Relaxed structures from a DFT study of a single Cu adatom on Cu(100) with Pd in a quarter of its top layer

They can include metastable forms and reference structures, such as a clean host or a free molecule. Learned potentials proposed many of the starting structures, and made any amorphous part.

A clean slab (Cu76Pd4), relaxed in r2SCAN+rVV10 with the first 32 atoms held:
80
Lattice="10.0709 0 0 0 10.0709 0 0 0 22.6" pbc="T T F"
Cu 0 0 2
Cu 2.518 0 2
Cu 5.035 0 2
Cu 7.553 0 2
Cu 0 2.518 2
Cu 2.518 2.518 2
Cu 5.035 2.518 2
Cu 7.553 2.518 2
Cu 0 5.035 2
Cu 2.518 5.035 2
Cu 5.035 5.035 2
Cu 7.553 5.035 2
Cu 0 7.553 2
Cu 2.518 7.553 2
Cu 5.035 7.553 2
Cu 7.553 7.553 2
Cu 1.259 1.259 3.78
Cu 3.776 1.259 3.78
Cu 6.294 1.259 3.78
Cu 8.812 1.259 3.78
Cu 1.259 3.776 3.78
Cu 3.776 3.776 3.78
Cu 6.294 3.776 3.78
Cu 8.812 3.776 3.78
Cu 1.259 6.294 3.78
Cu 3.776 6.294 3.78
Cu 6.294 6.294 3.78
Cu 8.812 6.294 3.78
Cu 1.259 8.812 3.78
Cu 3.776 8.812 3.78
Cu 6.294 8.812 3.78
Cu 8.812 8.812 3.78
Cu 0 0 5.563
Cu 2.518 0 5.561
Cu 5.035 0 5.563
Cu 7.553 0 5.561
Cu 0 2.518 5.561
Cu 2.518 2.518 5.571
Cu 5.035 2.518 5.561
Cu 7.553 2.518 5.571
Cu 0 5.035 5.563
Cu 2.518 5.035 5.561
Cu 5.035 5.035 5.563
Cu 7.553 5.035 5.561
Cu 0 7.553 5.561
Cu 2.518 7.553 5.571
Cu 5.035 7.553 5.561
Cu 7.553 7.553 5.571
Cu 1.262 1.262 7.354
Cu 3.774 1.262 7.354
Cu 6.297 1.262 7.354
Cu 8.809 1.262 7.354
Cu 1.262 3.774 7.354
Cu 3.774 3.774 7.354
Cu 6.297 3.774 7.354
Cu 8.809 3.774 7.354
Cu 1.262 6.297 7.354
Cu 3.774 6.297 7.354
Cu 6.297 6.297 7.354
Cu 8.809 6.297 7.354
Cu 1.262 8.809 7.354
Cu 3.774 8.809 7.354
Cu 6.297 8.809 7.354
Cu 8.809 8.809 7.354
Cu 2.518 0 9.114
Cu 7.553 0 9.114
Cu 0 2.518 9.114
Cu 2.518 2.518 9.098
Cu 5.035 2.518 9.114
Cu 7.553 2.518 9.098
Cu 2.518 5.035 9.114
Cu 7.553 5.035 9.114
Cu 0 7.553 9.114
Cu 2.518 7.553 9.098
Cu 5.035 7.553 9.114
Cu 7.553 7.553 9.098
Pd 0 0 9.229
Pd 5.035 0 9.229
Pd 0 5.035 9.229
Pd 5.035 5.035 9.229

A clean slab (Cu76Pd4), relaxed in PBEsol with the first 32 atoms held:
80
Lattice="10.08 0 0 0 10.08 0 0 0 22.6203" pbc="T T F"
Cu 0 0 2.002
Cu 2.52 0 2.002
Cu 5.04 0 2.002
Cu 7.56 0 2.002
Cu 0 2.52 2.002
Cu 2.52 2.52 2.002
Cu 5.04 2.52 2.002
Cu 7.56 2.52 2.002
Cu 0 5.04 2.002
Cu 2.52 5.04 2.002
Cu 5.04 5.04 2.002
Cu 7.56 5.04 2.002
Cu 0 7.56 2.002
Cu 2.52 7.56 2.002
Cu 5.04 7.56 2.002
Cu 7.56 7.56 2.002
Cu 1.26 1.26 3.784
Cu 3.78 1.26 3.784
Cu 6.3 1.26 3.784
Cu 8.82 1.26 3.784
Cu 1.26 3.78 3.784
Cu 3.78 3.78 3.784
Cu 6.3 3.78 3.784
Cu 8.82 3.78 3.784
Cu 1.26 6.3 3.784
Cu 3.78 6.3 3.784
Cu 6.3 6.3 3.784
Cu 8.82 6.3 3.784
Cu 1.26 8.82 3.784
Cu 3.78 8.82 3.784
Cu 6.3 8.82 3.784
Cu 8.82 8.82 3.784
Cu 0 0 5.566
Cu 2.52 0 5.564
Cu 5.04 0 5.566
Cu 7.56 0 5.564
Cu 0 2.52 5.564
Cu 2.52 2.52 5.574
Cu 5.04 2.52 5.564
Cu 7.56 2.52 5.574
Cu 0 5.04 5.566
Cu 2.52 5.04 5.564
Cu 5.04 5.04 5.566
Cu 7.56 5.04 5.564
Cu 0 7.56 5.564
Cu 2.52 7.56 5.574
Cu 5.04 7.56 5.564
Cu 7.56 7.56 5.574
Cu 1.263 1.263 7.356
Cu 3.777 1.263 7.356
Cu 6.303 1.263 7.356
Cu 8.817 1.263 7.356
Cu 1.263 3.777 7.356
Cu 3.777 3.777 7.356
Cu 6.303 3.777 7.356
Cu 8.817 3.777 7.356
Cu 1.263 6.303 7.356
Cu 3.777 6.303 7.356
Cu 6.303 6.303 7.356
Cu 8.817 6.303 7.356
Cu 1.263 8.817 7.356
Cu 3.777 8.817 7.356
Cu 6.303 8.817 7.356
Cu 8.817 8.817 7.356
Cu 2.52 0 9.114
Cu 7.56 0 9.114
Cu 0 2.52 9.114
Cu 2.52 2.52 9.097
Cu 5.04 2.52 9.114
Cu 7.56 2.52 9.097
Cu 2.52 5.04 9.114
Cu 7.56 5.04 9.114
Cu 0 7.56 9.114
Cu 2.52 7.56 9.097
Cu 5.04 7.56 9.114
Cu 7.56 7.56 9.097
Pd 0 0 9.215
Pd 5.04 0 9.215
Pd 0 5.04 9.215
Pd 5.04 5.04 9.215

A clean slab (Cu76Pd4), relaxed in RPBE with the first 32 atoms held:
80
Lattice="10.3891 0 0 0 10.3891 0 0 0 23.3142" pbc="T T F"
Cu 0 0 2.063
Cu 2.597 0 2.063
Cu 5.194 0 2.063
Cu 7.792 0 2.063
Cu 0 2.597 2.063
Cu 2.597 2.597 2.063
Cu 5.194 2.597 2.063
Cu 7.792 2.597 2.063
Cu 0 5.194 2.063
Cu 2.597 5.194 2.063
Cu 5.194 5.194 2.063
Cu 7.792 5.194 2.063
Cu 0 7.792 2.063
Cu 2.597 7.792 2.063
Cu 5.194 7.792 2.063
Cu 7.792 7.792 2.063
Cu 1.299 1.299 3.9
Cu 3.896 1.299 3.9
Cu 6.493 1.299 3.9
Cu 9.09 1.299 3.9
Cu 1.299 3.896 3.9
Cu 3.896 3.896 3.9
Cu 6.493 3.896 3.9
Cu 9.09 3.896 3.9
Cu 1.299 6.493 3.9
Cu 3.896 6.493 3.9
Cu 6.493 6.493 3.9
Cu 9.09 6.493 3.9
Cu 1.299 9.09 3.9
Cu 3.896 9.09 3.9
Cu 6.493 9.09 3.9
Cu 9.09 9.09 3.9
Cu 0 0 5.736
Cu 2.597 0 5.734
Cu 5.194 0 5.736
Cu 7.792 0 5.734
Cu 0 2.597 5.734
Cu 2.597 2.597 5.746
Cu 5.194 2.597 5.734
Cu 7.792 2.597 5.746
Cu 0 5.194 5.736
Cu 2.597 5.194 5.734
Cu 5.194 5.194 5.736
Cu 7.792 5.194 5.734
Cu 0 7.792 5.734
Cu 2.597 7.792 5.746
Cu 5.194 7.792 5.734
Cu 7.792 7.792 5.746
Cu 1.301 1.301 7.583
Cu 3.894 1.301 7.583
Cu 6.495 1.301 7.583
Cu 9.088 1.301 7.583
Cu 1.301 3.894 7.583
Cu 3.894 3.894 7.583
Cu 6.495 3.894 7.583
Cu 9.088 3.894 7.583
Cu 1.301 6.495 7.583
Cu 3.894 6.495 7.583
Cu 6.495 6.495 7.583
Cu 9.088 6.495 7.583
Cu 1.301 9.088 7.583
Cu 3.894 9.088 7.583
Cu 6.495 9.088 7.583
Cu 9.088 9.088 7.583
Cu 2.597 0 9.392
Cu 7.792 0 9.392
Cu 0 2.597 9.392
Cu 2.597 2.597 9.373
Cu 5.194 2.597 9.392
Cu 7.792 2.597 9.373
Cu 2.597 5.194 9.392
Cu 7.792 5.194 9.392
Cu 0 7.792 9.392
Cu 2.597 7.792 9.373
Cu 5.194 7.792 9.392
Cu 7.792 7.792 9.373
Pd 0 0 9.491
Pd 5.194 0 9.491
Pd 0 5.194 9.491
Pd 5.194 5.194 9.491
